Relaxed point defects in Bi4Te5S (Cm)

Each is one defect in a periodic cell, named by the atoms that it adds and removes. Nearby atoms may have rearranged, and its site needn't be the most stable one. Unless it was free, the lattice is the bulk crystal's, which may come from another functional.

One Te vacancy (Bi20S5Te24, charge +2), relaxed in HSE06:
49
Lattice="-0.8991 -8.6698 7.4359 -10.4331 6.5024 0.035 -9.534 -6.5024 -7.4009" pbc="T T T"
Bi -9.554 -6.462 -7.362
Te -14.164 -4.353 -6.661
Te -18.237 -2.191 -5.834
Te -11.736 -6.491 -5.084
Te -11.747 -2.164 -5.052
Bi -16.169 -4.381 -4.383
Bi -16.207 -0.007 -4.369
Bi -10.169 -4.363 -3.613
Bi -10.213 -0.009 -3.623
Bi -10.203 -8.624 -3.538
Te -14.615 -6.533 -2.922
Te -14.654 -2.18 -2.921
Te -14.647 2.141 -2.928
Te -8.179 -6.488 -2.171
Te -8.228 -2.163 -2.203
Te -18.661 -4.327 -2.123
S -11.705 -8.625 -1.287
S -11.644 -4.289 -1.341
S -11.64 -0.04 -1.334
S -11.619 4.278 -1.264
Bi -16.706 -6.564 -0.65
Bi -6.331 -4.376 -0.697
Bi -16.694 -2.11 -0.632
Bi -6.166 -0.069 -0.577
Bi -10.349 -2.147 -0.2
Bi -10.474 -6.452 0.034
Bi -10.547 -10.743 0.081
Bi -10.488 2.167 0.123
Te -4.695 -6.512 0.736
Te -15.085 -4.319 0.728
Te -4.637 -2.23 0.747
Te -15.091 -8.681 0.777
Te -8.693 -13.001 1.544
Te -8.698 -8.683 1.549
Te -8.658 -4.349 1.544
Te -8.622 -0.011 1.56
Te -12.594 -6.459 2.405
Te -2.132 -4.343 2.427
Bi -6.57 -10.853 2.955
Bi -6.701 -6.484 3.025
Bi -6.65 -2.191 3.054
Bi -10.924 -4.518 4.06
Bi -10.878 0.171 4.089
Te -5.156 -8.671 4.461
Te -5.115 -4.372 4.487
Te -9.125 -6.475 5.273
Te -9.017 -2.16 5.305
S -2.104 -6.46 6.11
Bi -7.189 -4.329 6.78

One Te vacancy (Bi20S5Te24, charge +1, atomic moments summing to 0.6 μB), relaxed in HSE06:
49
Lattice="-0.8991 -8.6698 7.4359 -10.4331 6.5024 0.035 -9.534 -6.5024 -7.4009" pbc="T T T"
Bi -9.562 -6.467 -7.373
Te -14.161 -4.352 -6.644
Te -18.212 -2.19 -5.828
Te -11.715 -6.511 -5.068
Te -11.72 -2.147 -5.047
Bi -16.174 -4.373 -4.367
Bi -16.189 -0.014 -4.363
Bi -10.164 -4.358 -3.603
Bi -10.193 0.034 -3.605
Bi -10.172 -8.68 -3.54
Te -14.612 -6.531 -2.91
Te -14.648 -2.181 -2.903
Te -14.644 2.151 -2.921
Te -8.185 -6.49 -2.166
Te -8.241 -2.159 -2.19
Te -18.652 -4.391 -2.141
S -11.679 -8.652 -1.288
S -11.642 -4.284 -1.321
S -11.627 -0.017 -1.319
S -11.62 4.323 -1.274
Bi -6.32 -4.38 -0.683
Bi -16.762 -2.18 -0.667
Bi -16.706 -6.548 -0.644
Bi -6.218 -0.004 -0.617
Bi -10.357 -2.138 -0.153
Bi -10.473 -6.451 0.038
Bi -10.516 -10.778 0.053
Bi -10.464 2.191 0.09
Te -4.734 -6.538 0.725
Te -4.659 -2.208 0.735
Te -15.084 -8.676 0.79
Te -15.089 -4.302 0.759
Te -8.681 -13.006 1.562
Te -8.703 -8.682 1.554
Te -8.666 -4.346 1.554
Te -8.632 -0.002 1.578
Te -12.582 -6.409 2.412
Te -2.122 -4.378 2.406
Bi -6.594 -10.855 2.972
Bi -6.697 -6.498 3.038
Bi -6.633 -2.187 3.046
Bi -10.981 -4.342 3.984
Bi -10.958 -0.004 3.992
Te -5.16 -8.683 4.481
Te -5.102 -4.373 4.487
Te -9.104 -6.433 5.271
Te -8.99 -2.156 5.324
S -2.103 -6.498 6.097
Bi -7.177 -4.341 6.774

One Te vacancy (Bi20S5Te24), relaxed in HSE06:
49
Lattice="-0.8991 -8.6698 7.4359 -10.4331 6.5024 0.035 -9.534 -6.5024 -7.4009" pbc="T T T"
Bi -9.581 -6.484 -7.372
Te -14.178 -4.362 -6.643
Te -18.167 -2.206 -5.809
Te -11.69 -2.122 -5.053
Te -11.69 -6.545 -5.05
Bi -16.179 -0.009 -4.36
Bi -16.174 -4.352 -4.34
Bi -10.164 -4.36 -3.608
Bi -10.173 0.111 -3.603
Bi -10.138 -8.766 -3.541
Te -14.597 -6.525 -2.894
Te -14.636 -2.181 -2.899
Te -14.643 2.166 -2.91
Te -8.184 -6.48 -2.163
Te -8.242 -2.158 -2.204
Te -18.598 -4.391 -2.121
S -11.648 -8.693 -1.289
S -11.636 -4.289 -1.321
S -11.606 0.029 -1.318
S -11.623 4.405 -1.282
Bi -6.3 -4.379 -0.654
Bi -16.825 -2.211 -0.709
Bi -16.682 -6.519 -0.625
Bi -6.31 0.037 -0.647
Bi -10.325 -2.127 -0.137
Bi -10.467 -10.798 0.029
Bi -10.484 -6.432 0.047
Bi -10.438 2.196 0.063
Te -4.742 -6.54 0.736
Te -4.651 -2.202 0.736
Te -15.068 -8.666 0.808
Te -15.108 -4.291 0.766
Te -8.645 -13.007 1.58
Te -8.7 -8.675 1.555
Te -8.692 -4.316 1.57
Te -8.668 -0.008 1.612
Te -12.564 -6.328 2.416
Te -2.088 -4.456 2.397
Bi -6.618 -10.856 2.984
Bi -6.587 -2.187 3.037
Bi -6.677 -6.51 3.057
Bi -11.062 -4.005 3.913
Bi -11.045 -0.331 3.907
Te -5.181 -8.691 4.52
Te -5.079 -4.377 4.496
Te -9.037 -6.461 5.304
Te -8.981 -2.167 5.33
S -2.084 -6.574 6.088
Bi -7.154 -4.37 6.783

One Te vacancy (Bi20S5Te24, charge -1, atomic moments summing to 0.6 μB), relaxed in HSE06:
49
Lattice="-0.8991 -8.6698 7.4359 -10.4331 6.5024 0.035 -9.534 -6.5024 -7.4009" pbc="T T T"
Bi -9.566 -6.477 -7.356
Te -14.17 -4.369 -6.659
Te -18.153 -2.208 -5.825
Te -11.65 -2.126 -5.057
Te -11.648 -6.521 -5.037
Bi -16.162 -0.007 -4.351
Bi -16.173 -4.354 -4.347
Bi -10.147 0.096 -3.566
Bi -10.119 -8.765 -3.541
Bi -10.107 -4.326 -3.549
Te -14.591 -6.525 -2.913
Te -14.626 -2.188 -2.918
Te -14.658 2.173 -2.909
Te -8.163 -6.49 -2.172
Te -8.175 -2.154 -2.21
Te -18.568 -4.393 -2.136
S -11.635 -8.703 -1.303
S -11.652 -4.284 -1.309
S -11.64 0.047 -1.322
S -11.624 4.396 -1.264
Bi -6.335 -4.349 -0.663
Bi -16.789 -2.229 -0.685
Bi -6.329 0.033 -0.68
Bi -16.641 -6.489 -0.595
Bi -10.446 -10.797 0.018
Bi -10.555 -2.109 0.03
Bi -10.491 -6.402 0.07
Bi -10.431 2.187 0.057
Te -4.735 -6.532 0.719
Te -4.647 -2.193 0.719
Te -15.038 -8.676 0.801
Te -15.112 -4.301 0.773
Te -8.683 -8.664 1.53
Te -8.632 -13.02 1.557
Te -8.704 -4.303 1.558
Te -8.64 -0.022 1.581
Te -12.555 -6.351 2.416
Te -2.075 -4.457 2.383
Bi -6.662 -6.514 3.04
Bi -6.586 -2.177 3.015
Bi -6.758 -10.854 3.084
Bi -11.105 -3.947 3.929
Bi -11.036 -0.363 3.889
Te -5.16 -8.695 4.475
Te -5.068 -4.375 4.473
Te -9.022 -6.461 5.299
Te -8.983 -2.186 5.308
S -2.061 -6.573 6.081
Bi -7.122 -4.377 6.78

One Te vacancy (Bi20S5Te24, charge -2), loosely relaxed in HSE06:
49
Lattice="-0.8991 -8.6698 7.4359 -10.4331 6.5024 0.035 -9.534 -6.5024 -7.4009" pbc="T T T"
Te -14.205 -4.307 -6.61
Te -18.095 -2.16 -5.801
Te -11.592 -6.479 -4.976
Te -11.583 -2.107 -4.979
Bi -16.181 -4.285 -4.351
Bi -16.086 0.027 -4.343
Bi -10.091 -8.782 -3.574
Bi -10.079 -4.337 -3.525
Bi -10.045 0.047 -3.485
Te -14.603 -6.51 -2.907
Te -14.6 -2.164 -2.886
Te -14.597 2.195 -2.845
Te -8.07 -2.109 -2.165
Te -8.075 -6.484 -2.128
Te -18.462 -4.282 -2.031
S -11.565 -8.692 -1.282
S -11.585 -4.347 -1.289
S -11.626 0.097 -1.286
S -11.643 4.468 -1.248
S -11.659 -12.932 -1.083
Bi -16.78 -6.621 -0.736
Bi -6.297 -4.285 -0.637
Bi -16.678 -2.147 -0.611
Bi -6.43 0.072 -0.567
Bi -10.443 -10.894 0.025
Bi -10.364 -6.464 0.031
Bi -10.467 -14.948 0.06
Bi -10.54 -2.077 0.057
Bi -10.475 2.288 0.133
Te -4.693 -2.097 0.723
Te -15.032 -8.659 0.791
Te -4.635 -6.398 0.768
Te -14.792 -4.112 0.911
Te -8.563 -12.983 1.62
Te -8.566 -8.623 1.606
Te -8.659 -4.294 1.586
Te -8.657 0.003 1.577
Bi -13.028 -2.215 2.19
Te -12.535 -6.448 2.449
Te -2.042 -4.355 2.36
Bi -6.581 -2.148 3.03
Bi -6.659 -6.474 3.065
Bi -6.595 -10.732 3.173
Bi -11.21 -4.242 3.855
Te -5.028 -4.314 4.486
Te -5.113 -8.602 4.569
Te -9 -6.397 5.303
Te -8.933 -2.071 5.33
Bi -7.139 -4.314 6.744

One Te vacancy (Bi20S5Te24, charge -3, atomic moments summing to 0.6 μB), relaxed in HSE06:
49
Lattice="-0.8991 -8.6698 7.4359 -10.4331 6.5024 0.035 -9.534 -6.5024 -7.4009" pbc="T T T"
Te -14.23 -4.296 -6.623
Te -18.115 -2.164 -5.818
Te -11.587 -6.476 -4.984
Te -11.589 -2.126 -4.988
Bi -16.206 -4.308 -4.374
Bi -16.113 0.01 -4.338
Bi -10.102 -8.776 -3.58
Bi -10.072 -4.342 -3.512
Bi -10.061 0.05 -3.492
Te -14.621 -6.502 -2.896
Te -14.628 -2.18 -2.895
Te -14.604 2.182 -2.867
Te -8.064 -2.117 -2.179
Te -8.079 -6.496 -2.127
Te -18.499 -4.317 -2.063
S -11.585 -8.712 -1.296
S -11.6 -4.356 -1.282
S -11.644 0.077 -1.285
S -11.661 4.432 -1.262
S -11.68 -12.933 -1.095
Bi -16.666 -6.476 -0.621
Bi -6.303 -4.296 -0.642
Bi -16.695 -2.208 -0.615
Bi -6.416 0.068 -0.595
Bi -10.46 -14.944 0.029
Bi -10.457 -10.899 0.005
Bi -10.393 -6.463 0.053
Bi -10.566 -2.074 0.094
Bi -10.494 2.294 0.111
Te -4.72 -2.105 0.733
Te -15.046 -8.655 0.793
Te -4.648 -6.448 0.755
Te -14.857 -4.162 0.885
Te -8.585 -13.003 1.606
Te -8.579 -8.64 1.601
Te -8.662 -4.315 1.574
Te -8.638 0.001 1.555
Bi -12.88 -2.109 2.281
Te -12.518 -6.429 2.434
Te -2.041 -4.356 2.354
Bi -6.584 -10.756 3.133
Bi -6.657 -6.49 3.058
Bi -6.634 -2.135 3.053
Bi -11.14 -4.166 3.887
Te -5.086 -8.616 4.529
Te -5.062 -4.312 4.483
Te -9.008 -6.419 5.29
Te -8.954 -2.041 5.336
Bi -7.196 -4.263 6.718

One Te vacancy (Bi20S5Te24, charge -4), relaxed in HSE06:
49
Lattice="-0.8991 -8.6698 7.4359 -10.4331 6.5024 0.035 -9.534 -6.5024 -7.4009" pbc="T T T"
Te -14.223 -4.288 -6.619
Te -18.111 -2.167 -5.824
Te -11.564 -6.48 -4.989
Te -11.575 -2.141 -4.98
Bi -16.204 -4.333 -4.374
Bi -16.121 -0.006 -4.326
Bi -10.09 -8.778 -3.578
Bi -10.059 -4.357 -3.492
Bi -10.063 0.055 -3.485
Te -14.63 -6.508 -2.874
Te -14.631 -2.193 -2.89
Te -14.596 2.172 -2.876
Te -8.055 -2.12 -2.181
Te -8.064 -6.512 -2.117
Te -18.516 -4.352 -2.083
S -11.587 -8.74 -1.302
S -11.61 -4.41 -1.294
S -11.654 0.073 -1.27
S -11.675 4.401 -1.28
S -11.682 -12.927 -1.089
Bi -6.298 -4.291 -0.645
Bi -16.683 -2.251 -0.6
Bi -6.39 0.077 -0.619
Bi -16.591 -6.389 -0.529
Bi -10.449 -14.939 0.013
Bi -10.447 -10.898 0.004
Bi -10.419 -6.451 0.061
Bi -10.5 2.322 0.089
Bi -10.601 -2.032 0.159
Te -4.662 -6.468 0.745
Te -4.727 -2.104 0.742
Te -15.047 -8.645 0.803
Te -14.785 -4.124 0.927
Te -8.616 0.004 1.532
Te -8.58 -13.03 1.599
Te -8.569 -8.659 1.612
Te -8.663 -4.326 1.569
Te -2.025 -4.34 2.345
Te -12.519 -6.443 2.413
Bi -12.785 -1.992 2.364
Bi -6.563 -10.769 3.111
Bi -6.653 -6.495 3.058
Bi -6.668 -2.125 3.067
Bi -11.108 -4.101 3.888
Te -5.054 -8.605 4.508
Te -5.073 -4.307 4.48
Te -9.006 -6.424 5.28
Te -8.969 -2.046 5.333
Bi -7.215 -4.234 6.708
